Relaxed structures: P42/nmc ZrO2(001) on Pnma LaBO3(101)

4 cells of ZrO2(001) on 1 of LaBO3(101), with [110] along [010]; the film is strained by +0.4% and −0.9% in the plane and +0.3% along its normal. The learned potential PET-MAD placed the film on the substrate, for up to three pairs of terminations. DFT then relaxed up to 6 Å on each side of the interface, with the rest of the substrate held and the rest of the film rigid, and the same atoms of each slab alone.

The interface (16 B, 16 La, 104 O and 28 Zr atoms), relaxed in r2SCAN+rVV10:
164
Lattice="5.1083 0 0 0 10.0764 0 0 0 50.4" pbc="T T F"
O 2.606 9.908 6.731
O 5.049 9.9 6.725
B 3.83 0.333 7.069
La 1.274 1.937 7.194
O 0.097 4.09 7.531
O 2.449 4.072 7.558
O 3.836 1.513 7.822
B 1.275 4.732 7.79
La 1.276 8.255 7.844
O 3.832 7.54 8.398
O 1.282 5.943 8.463
La 3.829 5.213 9.22
B 3.832 8.566 9.298
O 1.279 1.774 9.481
O 2.65 9.143 9.707
O 5.015 9.141 9.706
La 3.833 1.369 10.245
B 1.279 2.987 10.155
O 0.093 3.537 10.547
O 2.465 3.531 10.56
O 2.644 6.494 11.376
O 5.018 6.494 11.375
La 1.278 8.622 11.733
B 3.831 7.037 11.804
O 0.091 0.855 12.219
O 2.463 0.855 12.219
La 1.277 4.754 12.518
O 3.831 8.205 12.523
B 1.277 1.437 12.601
O 3.831 4.145 13.213
O 1.277 2.506 13.459
B 3.831 5.214 14.07
O 1.277 8.523 14.149
La 3.831 1.897 14.153
O 2.645 5.797 14.453
O 5.018 5.797 14.453
B 1.277 9.69 14.868
La 3.831 8.074 14.956
O 0.091 0.17 15.288
O 2.463 0.17 15.288
O 2.645 3.136 16.129
O 5.018 3.136 16.129
B 3.831 3.692 16.55
La 1.277 5.308 16.462
O 0.091 7.585 16.964
O 2.463 7.585 16.964
La 1.277 1.408 17.264
O 3.831 4.859 17.268
B 1.277 8.168 17.347
O 3.831 0.799 17.958
O 1.277 9.237 18.205
B 3.831 1.868 18.816
O 1.277 5.177 18.894
La 3.831 8.628 18.899
O 2.645 2.451 19.198
O 5.018 2.451 19.198
B 1.273 6.336 19.61
La 3.8 4.727 19.719
O 2.459 6.902 20
O 0.086 6.866 20.057
O 5.056 9.909 20.715
O 2.682 9.873 20.894
B 3.891 0.37 21.187
La 1.302 2.021 21.263
O 2.291 4.341 21.733
O 3.915 1.569 21.869
O 5.026 4.23 21.877
La 1.26 8.112 21.971
B 1.097 4.827 22.232
O 3.673 7.373 22.684
O 1.119 5.857 23.143
B 3.742 8.566 23.371
O 4.934 9.231 23.43
La 3.56 5.332 23.722
O 1.584 2.218 23.824
O 2.615 9.159 23.853
La 3.878 1.094 24.213
B 1.552 2.652 25.18
O 2.166 4.008 25.453
O 0.198 2.422 25.801
O 4.695 4.99 25.896
O 2.535 6.879 25.873
O 2.438 1.779 26.096
O 4.632 9.712 26.08
Zr 3.726 3.474 26.9
Zr 1.225 5.706 26.87
Zr 3.551 8.26 26.99
Zr 0.772 0.793 27.207
O 0.017 7.173 27.689
O 2.133 9.436 27.847
O 2.331 4.44 28.102
O 4.477 1.995 28.199
O 4.876 4.558 28.517
O 2.456 7.002 28.565
O 4.734 9.533 28.669
O 1.897 1.767 28.753
Zr 0.975 8.18 29.479
Zr 3.431 0.706 29.692
Zr 0.841 3.19 29.655
Zr 3.451 5.618 29.683
O 4.815 6.952 30.54
O 2.119 9.443 30.617
O 4.723 1.955 30.74
O 2.154 4.398 30.702
O 2.203 1.889 31.248
O 4.694 4.467 31.188
O 2.247 6.885 31.196
O 4.64 9.532 31.247
Zr 0.882 0.665 32.244
Zr 3.436 3.184 32.244
Zr 0.882 5.703 32.244
Zr 3.436 8.222 32.244
O 4.714 1.926 33.287
O 2.16 4.445 33.287
O 4.714 6.964 33.287
O 2.16 9.483 33.287
O 2.161 1.925 33.811
O 4.715 4.444 33.811
O 2.161 6.963 33.811
O 4.715 9.482 33.811
Zr 3.437 0.665 34.853
Zr 0.883 3.184 34.853
Zr 3.437 5.703 34.853
Zr 0.883 8.222 34.853
O 4.715 1.925 35.896
O 2.161 4.444 35.896
O 4.715 6.963 35.896
O 2.161 9.482 35.896
O 2.159 1.924 36.419
O 4.713 4.443 36.419
O 2.159 6.962 36.419
O 4.713 9.482 36.419
Zr 0.882 0.665 37.461
Zr 3.436 3.184 37.461
Zr 0.882 5.703 37.461
Zr 3.436 8.222 37.461
O 4.72 1.931 38.471
O 2.165 4.45 38.471
O 4.72 6.969 38.471
O 2.165 9.489 38.471
O 2.165 1.925 39.077
O 4.719 4.444 39.077
O 2.165 6.963 39.077
O 4.719 9.482 39.077
Zr 3.429 0.657 40.084
Zr 0.875 3.176 40.084
Zr 3.429 5.696 40.084
Zr 0.875 8.215 40.084
O 4.72 1.908 41.057
O 2.165 4.427 41.057
O 4.72 6.946 41.057
O 2.165 9.465 41.057
O 2.168 1.904 41.788
O 4.722 4.423 41.788
O 2.168 6.942 41.788
O 4.722 9.461 41.788
Zr 0.89 0.645 42.728
Zr 3.444 3.164 42.728
Zr 0.89 5.684 42.728
Zr 3.444 8.203 42.728
O 4.722 1.907 43.678
O 2.168 4.427 43.678
O 4.722 6.946 43.678
O 2.168 9.465 43.678

The strained slab of P42/nmc ZrO2(001) alone (56 O and 28 Zr atoms), relaxed in r2SCAN+rVV10:
84
Lattice="5.1083 0 0 0 10.0764 0 0 0 30.72" pbc="T T F"
O 2.184 1.948 6.544
O 4.737 4.467 6.543
O 2.184 6.985 6.543
O 4.738 9.505 6.543
Zr 0.906 0.687 7.487
Zr 3.461 3.207 7.487
Zr 0.906 5.725 7.486
Zr 3.461 8.244 7.486
O 4.742 1.951 8.427
O 2.185 4.468 8.427
O 4.743 6.99 8.426
O 2.187 9.507 8.427
O 2.183 1.946 9.156
O 4.736 4.466 9.155
O 2.185 6.985 9.155
O 4.738 9.505 9.155
Zr 3.441 0.668 10.134
Zr 0.886 3.188 10.132
Zr 3.44 5.707 10.135
Zr 0.887 8.226 10.131
O 4.723 1.927 11.139
O 2.169 4.444 11.139
O 4.725 6.964 11.139
O 2.169 9.482 11.14
O 2.168 1.923 11.737
O 4.721 4.444 11.737
O 2.17 6.96 11.737
O 4.721 9.482 11.737
Zr 0.886 0.669 12.753
Zr 3.44 3.188 12.753
Zr 0.886 5.707 12.753
Zr 3.44 8.226 12.753
O 4.718 1.93 13.795
O 2.164 4.449 13.795
O 4.718 6.968 13.795
O 2.164 9.487 13.795
O 2.165 1.929 14.319
O 4.719 4.448 14.319
O 2.165 6.967 14.319
O 4.719 9.486 14.319
Zr 3.441 0.669 15.362
Zr 0.886 3.188 15.362
Zr 3.441 5.707 15.362
Zr 0.886 8.226 15.362
O 4.719 1.929 16.405
O 2.164 4.448 16.405
O 4.719 6.967 16.405
O 2.164 9.486 16.405
O 2.163 1.928 16.927
O 4.717 4.447 16.927
O 2.163 6.967 16.927
O 4.717 9.486 16.927
Zr 0.886 0.669 17.97
Zr 3.44 3.188 17.97
Zr 0.886 5.707 17.97
Zr 3.44 8.226 17.97
O 4.723 1.935 18.979
O 2.169 4.455 18.979
O 4.723 6.974 18.979
O 2.169 9.493 18.979
O 2.168 1.929 19.585
O 4.723 4.449 19.585
O 2.168 6.968 19.585
O 4.723 9.487 19.585
Zr 3.433 0.661 20.593
Zr 0.879 3.181 20.593
Zr 3.433 5.7 20.593
Zr 0.879 8.219 20.593
O 4.723 1.912 21.565
O 2.169 4.431 21.565
O 4.723 6.95 21.565
O 2.169 9.47 21.565
O 2.172 1.908 22.297
O 4.726 4.427 22.297
O 2.172 6.947 22.297
O 4.726 9.466 22.297
Zr 0.894 0.65 23.237
Zr 3.448 3.169 23.237
Zr 0.894 5.688 23.237
Zr 3.448 8.207 23.237
O 4.726 1.912 24.187
O 2.172 4.431 24.187
O 4.726 6.95 24.187
O 2.172 9.469 24.187
